Relaxed surfaces of Mn12Te6PAs3 (Cm)

Miller indices refer to the conventional cell with roughly a = 30.1 Å, b = 6.0 Å, c = 5.9 Å, beta = 90.3°. A slab's termination, or an adsorbate's site, needn't be the most stable one. Unless it was free, the lattice is the bulk crystal's, which may come from another functional.

A (001) slab (12 As, 48 Mn, 4 P and 24 Te atoms), relaxed in r2SCAN+rVV10 with the first 24 atoms held:
88
Lattice="12.0189 0 0 -3.0047 15.0315 0 0 0 25.9912" pbc="T T F"
P 3.005 8.917 11.476
P 9.014 8.917 11.476
As 0 6.168 11.564
As 6.009 6.168 11.564
Te 3.005 3.169 11.747
Te 9.014 3.169 11.747
Te 0 0.043 11.756
Te 6.009 0.043 11.756
Te 0 11.956 11.794
Te 6.009 11.956 11.794
Mn -1.519 7.658 12.996
Mn 1.519 7.658 12.996
Mn 4.49 7.658 12.996
Mn 7.529 7.658 12.996
Te 0 3.186 14.334
Te 6.009 3.186 14.334
Te 3.005 0.067 14.365
Te 9.014 0.067 14.365
Te 3.005 11.976 14.377
Te 9.014 11.976 14.377
As 3.005 6.179 14.473
As 9.014 6.179 14.473
As 0 9.058 14.514
As 6.009 9.058 14.514
Mn 6.07 6.329 8.275
Mn 2.866 8.833 8.268
Te -0.001 3.173 8.447
Te 5.988 3.199 8.436
Te 3.021 0.02 8.474
Te 9.003 0.031 8.474
Te 3.023 11.878 8.476
Te 9.019 11.916 8.493
As 8.816 6.148 8.587
As 3.136 6.195 8.563
As 5.905 8.963 8.618
As 0.174 9.004 8.651
Mn 10.436 4.746 10.036
Mn 10.482 7.559 9.966
Mn 1.495 1.608 10.092
Mn 4.498 1.61 10.108
Mn 7.515 1.615 10.108
Mn 10.523 1.612 10.1
Mn 1.534 4.744 10.059
Mn 7.512 4.703 10.142
Mn 1.523 7.534 10.131
Mn -1.439 10.359 10.119
Mn 7.499 10.364 10.141
Mn -1.506 13.492 10.119
Mn 1.499 13.482 10.124
Mn 4.523 13.494 10.129
Mn 7.518 13.492 10.114
Mn 4.471 4.721 10.157
Mn 4.517 7.564 10.176
Mn 7.543 7.615 10.165
Mn 4.508 10.372 10.218
Mn 1.5 10.408 10.272
Mn 7.498 4.732 15.888
Mn 10.534 4.776 15.936
Mn -1.477 7.624 15.88
Mn 1.518 7.55 15.851
Mn 7.512 7.639 15.898
Mn 10.53 1.646 15.995
Mn 1.514 1.658 16.011
Mn 4.499 1.657 16.006
Mn 7.51 1.657 15.999
Mn 1.465 4.787 16.009
Mn 4.592 4.789 16.022
Mn -1.563 10.415 15.994
Mn 1.51 10.455 15.959
Mn -1.507 13.526 16.014
Mn 1.504 13.53 16.018
Mn 4.517 13.53 16.029
Mn 7.498 13.525 16.033
Mn 4.467 7.621 16.093
Mn 4.414 10.405 16.095
Mn 7.54 10.409 16.066
P 9.101 8.919 17.319
P 2.784 8.978 17.313
As 6.18 6.205 17.447
As -0.108 6.258 17.492
Te 0.006 0.08 17.647
Te 6.008 0.086 17.646
Te 3.009 3.241 17.636
Te 9.034 3.267 17.648
Te -0.015 11.916 17.701
Te 6 11.967 17.687
Mn 8.86 6.457 17.808
Mn 0.236 8.838 17.827

A (001) slab (6 As, 24 Mn, 2 P and 12 Te atoms, net moment 0.3 μB), relaxed in r2SCAN+rVV10 with the first 18 atoms held:
44
Lattice="6.0094 0 0 -3.0047 15.0315 0 0 0 24.6529" pbc="T T F"
P 3.005 8.917 10.138
As 0 6.168 10.225
Te 0 0.043 10.418
Te 3.005 3.169 10.409
Te 0 11.956 10.456
Mn -1.519 7.658 11.657
Mn 1.519 7.658 11.657
Te 3.005 0.067 13.026
Te 0 3.186 12.996
Te 3.005 11.976 13.039
As 3.005 6.179 13.134
As 0 9.058 13.176
Mn 1.502 1.64 14.641
Mn 4.507 1.64 14.641
Mn 1.501 4.739 14.62
Mn 4.509 4.739 14.62
Mn -1.518 7.611 14.607
Mn 1.518 7.611 14.607
Te 3.004 0.02 7.136
Te -0.022 3.13 7.115
Te 3.025 11.931 7.172
As 2.958 6.128 7.471
As 0.045 8.987 7.545
Mn 1.501 1.6 8.763
Mn 4.498 1.593 8.772
Mn 1.467 4.656 8.781
Mn 4.497 4.69 8.767
Mn 1.535 7.56 8.781
Mn 4.471 7.559 8.757
Mn -1.494 13.502 8.792
Mn 1.504 13.495 8.783
Mn -1.503 10.398 8.862
Mn 1.548 10.431 8.88
Mn -1.528 10.484 14.614
Mn 1.512 10.434 14.746
Mn 1.506 13.545 14.668
Mn -1.511 13.552 14.67
P 3.069 9.034 16.017
As -0.008 6.188 16.104
Te -0.003 0.084 16.305
Te 3.005 3.204 16.288
Te -0.028 12.001 16.372
Mn -0.505 9.112 16.688
Mn 1.603 7.642 17.214
